Relaxed structures: Fm-3m Cu(110) on C2/c YNbO4(010)

6 cells of Cu(110) on 2 of YNbO4(010), with [001] along [100]; the film is strained by +1.7% and −2.7% in the plane and +1.1% along its normal. The learned potential PET-MAD placed the film on the substrate, for up to three pairs of terminations. DFT then relaxed up to 6 Å on each side of the interface, with the rest of the substrate held and the rest of the film rigid, and the same atoms of each slab alone.

The interface (Cu60Nb16O64Y16), relaxed in r2SCAN+rVV10:
156
Lattice="-4.6716 5.2699 0 -5.4743 -5.2699 0 0 0 48" pbc="T T F"
O -5.322 -1.086 7.005
O -7.354 1.097 7.003
O -2.281 1.097 7.003
O -4.921 4.184 7.005
Y -4.005 -2.634 7.994
Y -3.603 2.636 7.994
Nb -6.341 0.003 8.059
Nb -1.268 0.003 8.059
O -5.515 -4.006 8.886
O -7.563 -1.265 8.88
O -2.49 -1.265 8.88
O -5.114 1.264 8.886
O -4.974 -1.314 9.692
O -7.705 1.314 9.692
O -2.632 1.314 9.692
O -4.572 3.956 9.692
Nb -8.878 0.001 10.467
Nb -3.805 0.001 10.467
Y -6.54 -2.634 10.715
Y -6.139 2.635 10.715
O -5.413 -4.426 11.591
O -7.67 -0.844 11.589
O -2.597 -0.844 11.589
O -5.012 0.844 11.591
O -5.2 -1.791 12.475
O -7.483 1.791 12.475
O -2.41 1.791 12.475
O -4.798 3.478 12.475
Y -6.341 0 13.373
Y -1.268 0 13.373
Nb -4.005 -2.635 13.615
Nb -3.604 2.635 13.615
O -5.166 -3.93 14.435
O -7.918 -1.34 14.435
O -2.845 -1.34 14.435
O -4.765 1.34 14.435
O -5.381 -1.339 15.129
O -7.301 1.339 15.129
O -2.228 1.339 15.129
O -4.98 3.93 15.129
Nb -6.542 -2.635 15.949
Nb -6.141 2.635 15.949
Y -8.878 0 16.191
Y -3.805 0 16.191
O -5.348 -3.479 17.089
O -7.736 -1.791 17.089
O -2.663 -1.791 17.089
O -4.946 1.791 17.089
O -5.147 -0.844 17.939
O -7.536 0.844 17.939
O -2.463 0.844 17.939
O -4.745 4.426 17.939
Y -4.005 -2.635 18.837
Y -3.604 2.635 18.837
Nb -6.341 0 19.078
Nb -1.268 0 19.078
O -5.582 -3.975 19.898
O -7.502 -1.295 19.898
O -2.429 -1.296 19.898
O -5.181 1.296 19.898
O -4.965 -1.295 20.593
O -7.717 1.295 20.593
O -2.644 1.296 20.593
O -4.564 3.974 20.593
Nb -8.878 0 21.413
Nb -3.805 0 21.413
Y -6.542 -2.635 21.654
Y -6.141 2.635 21.654
O -5.401 -4.426 22.552
O -7.683 -0.844 22.552
O -2.61 -0.844 22.552
O -4.999 0.844 22.552
O -5.207 -1.786 23.415
O -7.486 1.776 23.403
O -2.402 1.786 23.416
O -4.794 3.494 23.403
Y -6.343 -0.004 24.302
Y -1.265 0.004 24.302
Nb -4.008 -2.645 24.538
Nb -3.601 2.646 24.539
O -2.805 -1.362 25.317
O -4.802 1.362 25.317
O -5.219 -3.9 25.357
O -7.863 -1.371 25.357
O -5.307 -1.324 26.119
O -7.389 1.312 26.076
O -2.3 1.324 26.12
O -4.891 3.958 26.077
Nb -6.14 2.635 26.786
Nb -6.54 -2.635 26.852
Y -8.876 0 27.13
Y -3.804 0 27.109
O -2.514 -1.636 27.923
O -5.094 1.636 27.923
O -5.483 -3.636 28.018
O -7.595 -1.632 28.018
Cu -4.48 -3.073 29.821
Cu -2.638 -1.282 29.847
Cu -6.784 -0.447 29.827
Cu -0.811 0.451 29.827
Cu -4.957 1.285 29.847
Cu -3.115 3.077 29.82
Cu -4.716 -0.886 31.006
Cu -8.87 0.002 30.971
Cu -2.878 0.889 31.006
Cu -7.06 1.752 31.005
Cu -5.207 3.522 31.004
Cu -6.535 -2.633 31.086
Cu -4.448 -3.073 32.295
Cu -2.623 -1.325 32.292
Cu -6.794 -0.432 32.302
Cu -0.8 0.436 32.303
Cu -4.971 1.329 32.292
Cu -3.146 3.077 32.295
Cu -6.534 -2.633 33.594
Cu -4.707 -0.875 33.577
Cu -8.87 0.002 33.569
Cu -2.886 0.879 33.577
Cu -7.045 1.758 33.58
Cu -5.22 3.515 33.58
Cu -4.451 -3.071 34.834
Cu -2.629 -1.316 34.834
Cu -6.788 -0.434 34.835
Cu -0.805 0.438 34.836
Cu -4.964 1.32 34.834
Cu -3.143 3.074 34.834
Cu -6.534 -2.633 36.127
Cu -4.709 -0.876 36.127
Cu -8.87 0.002 36.127
Cu -2.884 0.88 36.127
Cu -7.045 1.759 36.127
Cu -5.22 3.515 36.127
Cu -4.453 -3.073 37.376
Cu -2.629 -1.316 37.376
Cu -6.789 -0.437 37.376
Cu -0.804 0.441 37.376
Cu -4.964 1.319 37.376
Cu -3.14 3.076 37.376
Cu -6.532 -2.63 38.627
Cu -4.707 -0.873 38.627
Cu -8.868 0.005 38.627
Cu -2.882 0.884 38.627
Cu -7.043 1.762 38.627
Cu -5.218 3.519 38.627
Cu -4.453 -3.072 39.924
Cu -2.628 -1.315 39.924
Cu -6.789 -0.437 39.924
Cu -0.804 0.441 39.924
Cu -4.964 1.32 39.924
Cu -3.139 3.076 39.924
Cu -6.534 -2.633 41.081
Cu -4.71 -0.876 41.081
Cu -8.87 0.002 41.081
Cu -2.885 0.881 41.081
Cu -7.045 1.759 41.081
Cu -5.221 3.515 41.081

The strained slab of Fm-3m Cu(110) alone (Cu60), relaxed in r2SCAN+rVV10:
60
Lattice="-4.6716 5.2699 0 -5.4743 -5.2699 0 0 0 25.6" pbc="T T F"
Cu -4.452 -3.069 7.152
Cu -2.627 -1.313 7.152
Cu -6.785 -0.437 7.152
Cu -0.801 0.443 7.152
Cu -4.961 1.32 7.152
Cu -3.137 3.078 7.152
Cu -6.531 -2.632 8.305
Cu -4.706 -0.875 8.306
Cu -8.866 0.004 8.303
Cu -2.881 0.882 8.305
Cu -7.042 1.76 8.302
Cu -5.217 3.517 8.303
Cu -4.45 -3.071 9.614
Cu -2.626 -1.314 9.614
Cu -6.787 -0.435 9.614
Cu -0.801 0.442 9.614
Cu -4.962 1.322 9.614
Cu -3.137 3.079 9.614
Cu -6.531 -2.632 10.875
Cu -4.706 -0.875 10.875
Cu -8.867 0.004 10.875
Cu -2.881 0.882 10.875
Cu -7.042 1.76 10.875
Cu -5.217 3.517 10.876
Cu -4.45 -3.07 12.149
Cu -2.626 -1.314 12.149
Cu -6.786 -0.436 12.149
Cu -0.801 0.443 12.149
Cu -4.962 1.321 12.149
Cu -3.137 3.077 12.149
Cu -6.531 -2.631 13.431
Cu -4.706 -0.875 13.431
Cu -8.867 0.004 13.431
Cu -2.881 0.882 13.431
Cu -7.042 1.76 13.431
Cu -5.217 3.517 13.431
Cu -4.45 -3.071 14.68
Cu -2.626 -1.314 14.68
Cu -6.786 -0.436 14.68
Cu -0.801 0.442 14.68
Cu -4.961 1.321 14.68
Cu -3.137 3.077 14.68
Cu -6.529 -2.628 15.931
Cu -4.704 -0.871 15.931
Cu -8.865 0.007 15.931
Cu -2.879 0.885 15.931
Cu -7.04 1.764 15.931
Cu -5.215 3.52 15.931
Cu -4.45 -3.07 17.228
Cu -2.625 -1.314 17.228
Cu -6.786 -0.435 17.228
Cu -0.8 0.443 17.228
Cu -4.961 1.321 17.228
Cu -3.136 3.078 17.228
Cu -6.531 -2.631 18.385
Cu -4.706 -0.875 18.385
Cu -8.867 0.004 18.385
Cu -2.882 0.882 18.385
Cu -7.042 1.761 18.385
Cu -5.217 3.517 18.385
